Relaxed structures from a DFT study of TaNBr4 adsorbed on N-terminated ε-TaN(10-11)

They can include metastable forms and reference structures, such as a clean host or a free molecule. Learned potentials proposed many of the starting structures, and made any amorphous part.

A slab (Br4N49Ta49), relaxed in rev-vdW-DF2 with the first 56 atoms held:
102
Lattice="10.7408 0 0 0 10.4199 0 0 0 27.5" pbc="T T F"
N 3.712 1.023 6
N 9.083 3.628 6
N 3.712 6.233 6
N 9.083 8.838 6
Ta 5.541 0 6.553
Ta 0.17 2.605 6.553
Ta 5.541 5.21 6.553
Ta 0.17 7.815 6.553
Ta 2.224 0 6.961
N 7.594 0.559 6.961
Ta 7.594 2.605 6.961
N 2.224 3.164 6.961
Ta 2.224 5.21 6.961
N 7.594 5.769 6.961
Ta 7.594 7.815 6.961
N 2.224 8.374 6.961
Ta 9.648 0 7.369
Ta 4.277 2.605 7.369
Ta 9.648 5.21 7.369
Ta 4.277 7.815 7.369
N 0.735 1.023 7.922
N 6.106 3.628 7.922
N 0.735 6.233 7.922
N 6.106 8.838 7.922
N 5.292 1.023 8.447
N 10.662 3.628 8.447
N 5.292 6.233 8.447
N 10.662 8.838 8.447
Ta 7.12 0 9
Ta 1.75 2.605 9
Ta 7.12 5.21 9
Ta 1.75 7.815 9
Ta 3.803 0 9.408
N 9.174 0.559 9.408
Ta 9.174 2.605 9.408
N 3.803 3.164 9.408
Ta 3.803 5.21 9.408
N 9.174 5.769 9.408
Ta 9.174 7.815 9.408
N 3.803 8.374 9.408
Ta 0.486 0 9.816
Ta 5.857 2.605 9.816
Ta 0.486 5.21 9.816
Ta 5.857 7.815 9.816
N 2.315 1.023 10.369
N 7.685 3.628 10.369
N 2.315 6.233 10.369
N 7.685 8.838 10.369
N 6.872 1.023 10.894
N 1.501 3.628 10.894
N 6.872 6.233 10.894
N 1.501 8.838 10.894
Ta 8.7 0 11.447
Ta 3.33 2.605 11.447
Ta 8.7 5.21 11.447
Ta 3.33 7.815 11.447
Ta 0.02 7.806 11.849
Ta 5.39 10.401 11.843
N 0.018 0.555 11.86
Ta 0.015 2.598 11.854
N 5.375 3.159 11.86
Ta 5.383 5.199 11.854
N 0.015 5.765 11.859
N 5.376 8.358 11.857
Ta 7.423 2.603 12.268
Ta 2.073 5.216 12.263
Ta 7.435 7.814 12.261
Ta 2.084 10.419 12.273
N 3.919 1.018 12.811
N 9.262 3.63 12.798
N 3.893 6.224 12.818
N 9.275 8.838 12.797
N 8.427 1.004 13.333
N 3.022 3.616 13.331
N 8.415 6.219 13.319
N 3.055 8.822 13.355
Ta 10.36 0.026 13.935
Ta 4.95 2.572 13.936
Ta 10.339 5.236 13.931
Ta 4.971 7.79 13.93
Ta 6.883 10.38 14.233
N 1.631 0.611 14.287
Ta 1.47 2.607 14.262
N 6.973 3.189 14.324
Ta 6.882 5.204 14.251
N 1.601 5.81 14.278
Ta 1.493 7.819 14.259
N 7.001 8.371 14.318
Ta 9.09 2.646 14.598
Ta 9.1 7.844 14.596
Ta 3.626 5.228 14.725
Ta 3.722 10.406 14.694
N 5.426 0.911 15.107
N 10.717 3.6 15.146
N 5.392 6.142 15.121
N 0.001 8.793 15.151
N 3.944 3.306 15.682
Br 3.22 0.479 17.282
Ta 3.394 3.242 17.445
Br 3.002 5.788 17.363
Br 1.065 2.991 18.29
Br 5.364 3.183 18.871

A slab (Br4N49Ta49), relaxed in rev-vdW-DF2 with the first 56 atoms held:
102
Lattice="10.7408 0 0 0 10.4199 0 0 0 27.5" pbc="T T F"
N 3.712 1.023 6
N 9.083 3.628 6
N 3.712 6.233 6
N 9.083 8.838 6
Ta 5.541 0 6.553
Ta 0.17 2.605 6.553
Ta 5.541 5.21 6.553
Ta 0.17 7.815 6.553
Ta 2.224 0 6.961
N 7.594 0.559 6.961
Ta 7.594 2.605 6.961
N 2.224 3.164 6.961
Ta 2.224 5.21 6.961
N 7.594 5.769 6.961
Ta 7.594 7.815 6.961
N 2.224 8.374 6.961
Ta 9.648 0 7.369
Ta 4.277 2.605 7.369
Ta 9.648 5.21 7.369
Ta 4.277 7.815 7.369
N 0.735 1.023 7.922
N 6.106 3.628 7.922
N 0.735 6.233 7.922
N 6.106 8.838 7.922
N 5.292 1.023 8.447
N 10.662 3.628 8.447
N 5.292 6.233 8.447
N 10.662 8.838 8.447
Ta 7.12 0 9
Ta 1.75 2.605 9
Ta 7.12 5.21 9
Ta 1.75 7.815 9
Ta 3.803 0 9.408
N 9.174 0.559 9.408
Ta 9.174 2.605 9.408
N 3.803 3.164 9.408
Ta 3.803 5.21 9.408
N 9.174 5.769 9.408
Ta 9.174 7.815 9.408
N 3.803 8.374 9.408
Ta 0.486 0 9.816
Ta 5.857 2.605 9.816
Ta 0.486 5.21 9.816
Ta 5.857 7.815 9.816
N 2.315 1.023 10.369
N 7.685 3.628 10.369
N 2.315 6.233 10.369
N 7.685 8.838 10.369
N 6.872 1.023 10.894
N 1.501 3.628 10.894
N 6.872 6.233 10.894
N 1.501 8.838 10.894
Ta 8.7 0 11.447
Ta 3.33 2.605 11.447
Ta 8.7 5.21 11.447
Ta 3.33 7.815 11.447
N 0.016 5.766 11.844
Ta 5.387 10.407 11.847
N 0.009 0.552 11.856
Ta 0.014 2.594 11.852
N 5.375 3.164 11.866
Ta 5.383 5.207 11.861
Ta 0.009 7.812 11.853
N 5.386 8.361 11.857
Ta 7.443 2.596 12.244
Ta 2.078 5.213 12.267
Ta 7.444 7.819 12.267
Ta 2.064 10.418 12.265
N 3.906 1.018 12.814
N 9.266 3.629 12.794
N 3.888 6.233 12.813
N 9.263 8.852 12.798
N 3.037 8.81 13.319
N 8.426 1.013 13.371
N 3.034 3.593 13.417
N 8.445 6.214 13.353
Ta 10.362 5.202 13.894
Ta 4.968 7.828 13.93
Ta 10.338 10.408 13.933
Ta 4.973 2.603 13.982
N 6.971 3.206 14.171
Ta 6.883 5.208 14.232
Ta 1.476 7.827 14.25
Ta 6.857 10.404 14.246
N 1.617 0.568 14.321
Ta 1.426 2.572 14.251
N 1.592 5.816 14.273
N 6.973 8.416 14.261
Ta 3.725 10.4 14.605
Ta 9.008 2.664 14.698
Ta 3.606 5.257 14.695
Ta 9.069 7.818 14.687
N 10.716 3.582 15.142
N 5.363 0.896 15.165
N 5.382 6.247 15.235
N 10.731 8.78 15.161
N 4.614 3.669 15.746
Ta 5.564 4.912 16.796
Br 8.195 6.782 16.865
Br 7.867 3.101 17.038
Br 3.105 5.948 17.225
Br 5.872 4.879 19.289

A slab (Br4N49Ta49), relaxed in rev-vdW-DF2 with the first 56 atoms held:
102
Lattice="10.7408 0 0 0 10.4199 0 0 0 27.5" pbc="T T F"
N 3.712 1.023 6
N 9.083 3.628 6
N 3.712 6.233 6
N 9.083 8.838 6
Ta 5.541 0 6.553
Ta 0.17 2.605 6.553
Ta 5.541 5.21 6.553
Ta 0.17 7.815 6.553
Ta 2.224 0 6.961
N 7.594 0.559 6.961
Ta 7.594 2.605 6.961
N 2.224 3.164 6.961
Ta 2.224 5.21 6.961
N 7.594 5.769 6.961
Ta 7.594 7.815 6.961
N 2.224 8.374 6.961
Ta 9.648 0 7.369
Ta 4.277 2.605 7.369
Ta 9.648 5.21 7.369
Ta 4.277 7.815 7.369
N 0.735 1.023 7.922
N 6.106 3.628 7.922
N 0.735 6.233 7.922
N 6.106 8.838 7.922
N 5.292 1.023 8.447
N 10.662 3.628 8.447
N 5.292 6.233 8.447
N 10.662 8.838 8.447
Ta 7.12 0 9
Ta 1.75 2.605 9
Ta 7.12 5.21 9
Ta 1.75 7.815 9
Ta 3.803 0 9.408
N 9.174 0.559 9.408
Ta 9.174 2.605 9.408
N 3.803 3.164 9.408
Ta 3.803 5.21 9.408
N 9.174 5.769 9.408
Ta 9.174 7.815 9.408
N 3.803 8.374 9.408
Ta 0.486 0 9.816
Ta 5.857 2.605 9.816
Ta 0.486 5.21 9.816
Ta 5.857 7.815 9.816
N 2.315 1.023 10.369
N 7.685 3.628 10.369
N 2.315 6.233 10.369
N 7.685 8.838 10.369
N 6.872 1.023 10.894
N 1.501 3.628 10.894
N 6.872 6.233 10.894
N 1.501 8.838 10.894
Ta 8.7 0 11.447
Ta 3.33 2.605 11.447
Ta 8.7 5.21 11.447
Ta 3.33 7.815 11.447
N 0.013 0.559 11.84
N 0.004 5.771 11.844
Ta 0.015 2.605 11.862
N 5.385 3.163 11.857
Ta 5.396 5.202 11.851
Ta 0.015 7.807 11.855
N 5.391 8.37 11.852
Ta 5.394 10.412 11.851
Ta 2.076 0.001 12.253
Ta 7.44 2.6 12.268
Ta 2.058 5.201 12.259
Ta 7.456 7.814 12.27
N 3.905 1.021 12.787
N 9.27 3.646 12.808
N 3.901 6.224 12.787
N 9.268 8.833 12.806
N 3.041 3.595 13.343
N 3.051 8.814 13.331
N 8.413 0.969 13.381
N 8.388 6.204 13.417
Ta 10.386 -0.001 13.886
Ta 4.971 2.619 13.925
Ta 10.328 5.243 13.915
Ta 4.991 7.824 13.928
Ta 1.503 7.822 14.241
N 6.973 8.421 14.229
N 1.651 0.602 14.292
Ta 1.487 2.599 14.262
N 6.977 3.162 14.282
N 1.623 5.794 14.294
Ta 6.838 10.418 14.305
Ta 6.879 5.157 14.41
Ta 3.724 0.042 14.59
Ta 9.059 2.585 14.638
Ta 3.701 5.263 14.597
Ta 9.018 7.875 14.754
N 0.059 8.834 15.095
N 5.335 0.997 15.176
N 5.295 6.22 15.157
N 0.045 3.61 15.284
N 9.794 6.237 15.755
Ta 9.73 4.622 16.686
Br 8.103 8.918 16.954
Br 8.723 2.039 17.156
Br 7.23 5.15 17.176
Br 0.52 4.668 18.623

A slab (Br4N49Ta49), relaxed in rev-vdW-DF2 with the first 56 atoms held:
102
Lattice="10.7408 0 0 0 10.4199 0 0 0 27.5" pbc="T T F"
N 3.712 1.023 6
N 9.083 3.628 6
N 3.712 6.233 6
N 9.083 8.838 6
Ta 5.541 0 6.553
Ta 0.17 2.605 6.553
Ta 5.541 5.21 6.553
Ta 0.17 7.815 6.553
Ta 2.224 0 6.961
N 7.594 0.559 6.961
Ta 7.594 2.605 6.961
N 2.224 3.164 6.961
Ta 2.224 5.21 6.961
N 7.594 5.769 6.961
Ta 7.594 7.815 6.961
N 2.224 8.374 6.961
Ta 9.648 0 7.369
Ta 4.277 2.605 7.369
Ta 9.648 5.21 7.369
Ta 4.277 7.815 7.369
N 0.735 1.023 7.922
N 6.106 3.628 7.922
N 0.735 6.233 7.922
N 6.106 8.838 7.922
N 5.292 1.023 8.447
N 10.662 3.628 8.447
N 5.292 6.233 8.447
N 10.662 8.838 8.447
Ta 7.12 0 9
Ta 1.75 2.605 9
Ta 7.12 5.21 9
Ta 1.75 7.815 9
Ta 3.803 0 9.408
N 9.174 0.559 9.408
Ta 9.174 2.605 9.408
N 3.803 3.164 9.408
Ta 3.803 5.21 9.408
N 9.174 5.769 9.408
Ta 9.174 7.815 9.408
N 3.803 8.374 9.408
Ta 0.486 0 9.816
Ta 5.857 2.605 9.816
Ta 0.486 5.21 9.816
Ta 5.857 7.815 9.816
N 2.315 1.023 10.369
N 7.685 3.628 10.369
N 2.315 6.233 10.369
N 7.685 8.838 10.369
N 6.872 1.023 10.894
N 1.501 3.628 10.894
N 6.872 6.233 10.894
N 1.501 8.838 10.894
Ta 8.7 0 11.447
Ta 3.33 2.605 11.447
Ta 8.7 5.21 11.447
Ta 3.33 7.815 11.447
Ta 0.02 2.589 11.848
Ta 5.389 10.413 11.85
N 0.006 0.544 11.862
N 5.39 3.164 11.863
Ta 5.384 5.205 11.852
N 0.008 5.758 11.865
Ta 0.014 7.803 11.854
N 5.383 8.372 11.858
Ta 7.456 2.605 12.274
Ta 2.057 5.207 12.273
Ta 7.44 7.828 12.254
Ta 2.064 10.418 12.263
N 3.904 1.024 12.798
N 9.286 3.623 12.815
N 3.898 6.233 12.802
N 9.265 8.831 12.821
N 3.056 3.606 13.338
N 8.401 6.243 13.275
N 3.045 8.822 13.324
N 8.425 1.003 13.355
Ta 4.995 2.639 13.936
Ta 10.31 5.181 13.933
Ta 4.971 7.83 13.936
Ta 10.342 10.394 13.936
Ta 1.507 2.573 14.242
Ta 6.859 0.002 14.258
N 1.629 0.56 14.321
N 7.011 3.222 14.293
Ta 6.904 5.223 14.306
N 1.598 5.785 14.329
Ta 1.507 7.799 14.253
N 6.975 8.41 14.276
Ta 3.729 0.03 14.595
Ta 3.736 5.247 14.604
Ta 9.093 2.576 14.695
Ta 8.989 7.809 14.711
N 0.042 3.531 15.116
N 0.006 8.726 15.125
N 5.372 0.979 15.151
N 5.374 6.197 15.155
N 8.932 5.779 15.594
Br 8.497 2.976 17.274
Ta 8.635 5.742 17.434
Br 8.363 8.313 17.369
Br 6.395 5.532 18.464
Br 0.012 5.625 18.629

A slab (Br4N49Ta49), relaxed in rev-vdW-DF2 with the first 56 atoms held:
102
Lattice="10.7408 0 0 0 10.4199 0 0 0 27.5" pbc="T T F"
N 3.712 1.023 6
N 9.083 3.628 6
N 3.712 6.233 6
N 9.083 8.838 6
Ta 5.541 0 6.553
Ta 0.17 2.605 6.553
Ta 5.541 5.21 6.553
Ta 0.17 7.815 6.553
Ta 2.224 0 6.961
N 7.594 0.559 6.961
Ta 7.594 2.605 6.961
N 2.224 3.164 6.961
Ta 2.224 5.21 6.961
N 7.594 5.769 6.961
Ta 7.594 7.815 6.961
N 2.224 8.374 6.961
Ta 9.648 0 7.369
Ta 4.277 2.605 7.369
Ta 9.648 5.21 7.369
Ta 4.277 7.815 7.369
N 0.735 1.023 7.922
N 6.106 3.628 7.922
N 0.735 6.233 7.922
N 6.106 8.838 7.922
N 5.292 1.023 8.447
N 10.662 3.628 8.447
N 5.292 6.233 8.447
N 10.662 8.838 8.447
Ta 7.12 0 9
Ta 1.75 2.605 9
Ta 7.12 5.21 9
Ta 1.75 7.815 9
Ta 3.803 0 9.408
N 9.174 0.559 9.408
Ta 9.174 2.605 9.408
N 3.803 3.164 9.408
Ta 3.803 5.21 9.408
N 9.174 5.769 9.408
Ta 9.174 7.815 9.408
N 3.803 8.374 9.408
Ta 0.486 0 9.816
Ta 5.857 2.605 9.816
Ta 0.486 5.21 9.816
Ta 5.857 7.815 9.816
N 2.315 1.023 10.369
N 7.685 3.628 10.369
N 2.315 6.233 10.369
N 7.685 8.838 10.369
N 6.872 1.023 10.894
N 1.501 3.628 10.894
N 6.872 6.233 10.894
N 1.501 8.838 10.894
Ta 8.7 0 11.447
Ta 3.33 2.605 11.447
Ta 8.7 5.21 11.447
Ta 3.33 7.815 11.447
Ta 0.018 2.589 11.84
N 0.006 0.548 11.851
N 5.386 3.158 11.859
Ta 5.384 5.2 11.852
N 0.002 5.763 11.863
Ta 0.017 7.802 11.857
N 5.386 8.365 11.862
Ta 5.394 10.406 11.851
Ta 2.066 0 12.261
Ta 7.452 2.604 12.268
Ta 2.053 5.209 12.269
Ta 7.44 7.814 12.269
N 3.907 1.019 12.796
N 9.285 3.625 12.805
N 3.892 6.234 12.8
N 9.266 8.835 12.796
N 3.052 3.608 13.333
N 3.048 8.824 13.32
N 8.422 1.009 13.359
N 8.397 6.197 13.372
Ta 4.984 2.625 13.935
Ta 10.338 5.176 13.938
Ta 4.972 7.839 13.934
Ta 10.341 10.406 13.923
Ta 1.509 2.566 14.232
Ta 6.813 5.205 14.247
N 1.631 0.56 14.317
N 6.984 3.216 14.266
N 1.614 5.805 14.321
Ta 1.519 7.823 14.256
N 6.991 8.405 14.316
Ta 6.867 10.417 14.266
Ta 3.729 0.028 14.599
Ta 3.709 5.248 14.603
Ta 9.079 2.604 14.698
Ta 9.042 7.848 14.652
N 0.049 3.522 15.105
N 0.026 8.782 15.121
N 5.373 0.975 15.151
N 5.335 6.197 15.159
N 9.599 6.16 15.772
Br 8.508 2.927 17.223
Ta 9.525 5.668 17.534
Br 0.815 4.457 18.234
Br 7.156 5.945 18.198
Br 10.195 7.786 18.558

A slab (Br4N49Ta49), relaxed in rev-vdW-DF2 with the first 56 atoms held:
102
Lattice="10.7408 0 0 0 10.4199 0 0 0 27.5" pbc="T T F"
N 3.712 1.023 6
N 9.083 3.628 6
N 3.712 6.233 6
N 9.083 8.838 6
Ta 5.541 0 6.553
Ta 0.17 2.605 6.553
Ta 5.541 5.21 6.553
Ta 0.17 7.815 6.553
Ta 2.224 0 6.961
N 7.594 0.559 6.961
Ta 7.594 2.605 6.961
N 2.224 3.164 6.961
Ta 2.224 5.21 6.961
N 7.594 5.769 6.961
Ta 7.594 7.815 6.961
N 2.224 8.374 6.961
Ta 9.648 0 7.369
Ta 4.277 2.605 7.369
Ta 9.648 5.21 7.369
Ta 4.277 7.815 7.369
N 0.735 1.023 7.922
N 6.106 3.628 7.922
N 0.735 6.233 7.922
N 6.106 8.838 7.922
N 5.292 1.023 8.447
N 10.662 3.628 8.447
N 5.292 6.233 8.447
N 10.662 8.838 8.447
Ta 7.12 0 9
Ta 1.75 2.605 9
Ta 7.12 5.21 9
Ta 1.75 7.815 9
Ta 3.803 0 9.408
N 9.174 0.559 9.408
Ta 9.174 2.605 9.408
N 3.803 3.164 9.408
Ta 3.803 5.21 9.408
N 9.174 5.769 9.408
Ta 9.174 7.815 9.408
N 3.803 8.374 9.408
Ta 0.486 0 9.816
Ta 5.857 2.605 9.816
Ta 0.486 5.21 9.816
Ta 5.857 7.815 9.816
N 2.315 1.023 10.369
N 7.685 3.628 10.369
N 2.315 6.233 10.369
N 7.685 8.838 10.369
N 6.872 1.023 10.894
N 1.501 3.628 10.894
N 6.872 6.233 10.894
N 1.501 8.838 10.894
Ta 8.7 0 11.447
Ta 3.33 2.605 11.447
Ta 8.7 5.21 11.447
Ta 3.33 7.815 11.447
Ta 0.017 2.592 11.847
N 5.386 8.371 11.844
N 0.016 0.546 11.857
N 5.379 3.157 11.855
Ta 5.384 5.199 11.852
N 0.005 5.769 11.866
Ta 0.012 7.812 11.861
Ta 5.379 10.417 11.853
Ta 2.073 5.201 12.244
Ta 2.073 0.004 12.267
Ta 7.434 2.603 12.265
Ta 7.449 7.818 12.267
N 3.893 1.037 12.798
N 9.277 3.623 12.814
N 3.895 6.234 12.793
N 9.258 8.837 12.813
N 8.407 0.996 13.318
N 3.055 3.618 13.371
N 8.405 6.198 13.417
N 3.074 8.819 13.354
Ta 10.338 0.013 13.93
Ta 4.968 2.593 13.933
Ta 4.992 7.807 13.894
Ta 10.344 5.208 13.982
Ta 6.847 0.012 14.25
Ta 1.488 2.589 14.246
N 1.601 5.811 14.171
Ta 1.512 7.813 14.231
N 1.603 0.601 14.261
N 6.987 3.172 14.321
Ta 6.797 5.177 14.25
N 6.963 8.421 14.273
Ta 9.095 2.585 14.605
Ta 3.698 0.003 14.687
Ta 3.639 5.268 14.698
Ta 8.977 7.862 14.695
N 5.346 6.187 15.141
N 5.36 0.965 15.161
N 10.733 3.501 15.165
N 0.012 8.852 15.235
N 9.988 6.275 15.744
Ta 0.195 7.517 16.796
Br 2.825 9.386 16.866
Br 2.501 5.697 17.039
Br 8.479 8.556 17.226
Br 0.507 7.483 19.288
